Relaxed surfaces of SnLiCuS3 (Cc)

Miller indices refer to the conventional cell with roughly a = 6.8 Å, b = 11.7 Å, c = 6.8 Å, beta = 109.4°. A slab's termination, or an adsorbate's site, needn't be the most stable one. Unless it was free, the lattice is the bulk crystal's, which may come from another functional.

A (010) slab with H added as an adsorbate (4 Cu, 1 H, 4 Li, 12 S and 4 Sn atoms, net moment 1 μB), relaxed in r2SCAN with the first 14 atoms held:
25
Lattice="6.7003 0 0 -2.1369 6.391 0 0 0 26.038" pbc="T T F"
S 2.944 2.161 5.587
Cu 3.613 0.429 6.58
Sn 2.228 3.058 7.631
S -0.137 2.373 7.766
S 2.389 5.448 7.904
Li 4.575 6.336 7.999
S 3.268 2.321 9.809
Sn 5.622 3.162 9.891
Li 1.207 6.208 9.877
S -1.085 5.539 9.963
S 0.067 2.185 11.741
Cu 2.176 3.083 11.733
S 2.349 5.38 11.797
Cu 4.458 6.279 11.805
S 3.289 2.319 13.589
Li 5.592 2.986 13.699
S -1.151 5.492 13.663
Sn 1.179 6.327 13.655
Li 2.032 3.162 15.383
S -0.097 2.264 15.823
S 2.128 5.537 15.777
Sn 4.578 6.14 16.033
Cu 5.458 3.374 17.22
H 3.176 4.332 18.329
S 4.454 4.68 18.58

A (010) slab with H added as an adsorbate (4 Cu, 1 H, 4 Li, 12 S and 4 Sn atoms, net moment 1 μB), relaxed in r2SCAN with the first 14 atoms held:
25
Lattice="6.7003 0 0 -2.1369 6.391 0 0 0 26.038" pbc="T T F"
S 2.944 2.161 5.587
Cu 3.613 0.429 6.58
Sn 2.228 3.058 7.631
S -0.137 2.373 7.766
S 2.389 5.448 7.904
Li 4.575 6.336 7.999
S 3.268 2.321 9.809
Sn 5.622 3.162 9.891
Li 1.207 6.208 9.877
S -1.085 5.539 9.963
S 0.067 2.185 11.741
Cu 2.176 3.083 11.733
S 2.349 5.38 11.797
Cu 4.458 6.279 11.805
S 3.308 2.352 13.589
Sn 1.217 6.37 13.649
Li 5.635 3.003 13.685
S -1.134 5.517 13.716
S 0.128 2.335 15.721
Li 2.512 3.071 15.775
S 2.183 5.571 15.759
Sn 4.497 6.345 15.83
H 4.042 2.526 16.84
Cu 5.29 3.407 16.91
S -1.342 5.363 17.794

A (010) slab with H added as an adsorbate (4 Cu, 1 H, 4 Li, 12 S and 4 Sn atoms, net moment 0.8 μB), relaxed in r2SCAN with the first 14 atoms held:
25
Lattice="6.7003 0 0 -2.1369 6.391 0 0 0 26.038" pbc="T T F"
S 2.944 2.161 5.587
Cu 3.613 0.429 6.58
Sn 2.228 3.058 7.631
S -0.137 2.373 7.766
S 2.389 5.448 7.904
Li 4.575 6.336 7.999
S 3.268 2.321 9.809
Sn 5.622 3.162 9.891
Li 1.207 6.208 9.877
S -1.085 5.539 9.963
S 0.067 2.185 11.741
Cu 2.176 3.083 11.733
S 2.349 5.38 11.797
Cu 4.458 6.279 11.805
S 3.244 2.32 13.615
Li 5.567 2.983 13.703
S -1.137 5.467 13.668
Sn 1.18 6.323 13.698
S -0.035 2.13 15.706
Li 2.158 3.103 15.75
S 2.136 5.539 15.761
Sn 4.646 6.034 16.079
Cu 4.928 2.518 16.84
H 2.898 1.422 18.042
S 3.155 2.745 17.979

A (010) slab (4 Cu, 4 Li, 12 S and 4 Sn atoms), relaxed in HSE06+D4 with the first 14 atoms held:
24
Lattice="6.7003 0 0 -2.1369 6.391 0 0 0 26.038" pbc="T T F"
S 2.944 2.161 5.587
Cu 3.613 0.429 6.58
Sn 2.228 3.058 7.631
S -0.137 2.373 7.766
S 2.389 5.448 7.904
Li 4.575 6.336 7.999
S 3.268 2.321 9.809
Sn 5.622 3.162 9.891
Li 1.207 6.208 9.877
S -1.085 5.539 9.963
S 0.067 2.185 11.741
Cu 2.176 3.083 11.733
S 2.349 5.38 11.797
Cu 4.458 6.279 11.805
S 3.365 2.331 13.573
Li 5.627 3.005 13.619
Sn 1.223 6.366 13.62
S -1.087 5.479 13.71
S 0.138 2.234 15.526
Li 2.291 3.158 15.458
S 2.185 5.568 15.71
Sn 4.531 6.263 15.81
Cu -0.792 3.593 16.881
S -1.45 5.377 17.836

A (010) slab with H added as an adsorbate (4 Cu, 1 H, 4 Li, 12 S and 4 Sn atoms, net moment 1 μB), relaxed in HSE06+D4 with the first 14 atoms held:
25
Lattice="6.7003 0 0 -2.1369 6.391 0 0 0 26.038" pbc="T T F"
S 2.944 2.161 5.587
Cu 3.613 0.429 6.58
Sn 2.228 3.058 7.631
S -0.137 2.373 7.766
S 2.389 5.448 7.904
Li 4.575 6.336 7.999
S 3.268 2.321 9.809
Sn 5.622 3.162 9.891
Li 1.207 6.208 9.877
S -1.085 5.539 9.963
S 0.067 2.185 11.741
Cu 2.176 3.083 11.733
S 2.349 5.38 11.797
Cu 4.458 6.279 11.805
S 3.339 2.312 13.583
Li 5.601 2.993 13.627
Sn 1.197 6.342 13.616
S -1.095 5.465 13.671
Li 2.067 3.192 15.289
S -0.025 2.253 15.665
S 2.154 5.546 15.716
Sn 4.575 6.183 15.921
Cu 5.547 3.315 17.13
H 3.269 4.374 18.177
S 4.549 4.697 18.443
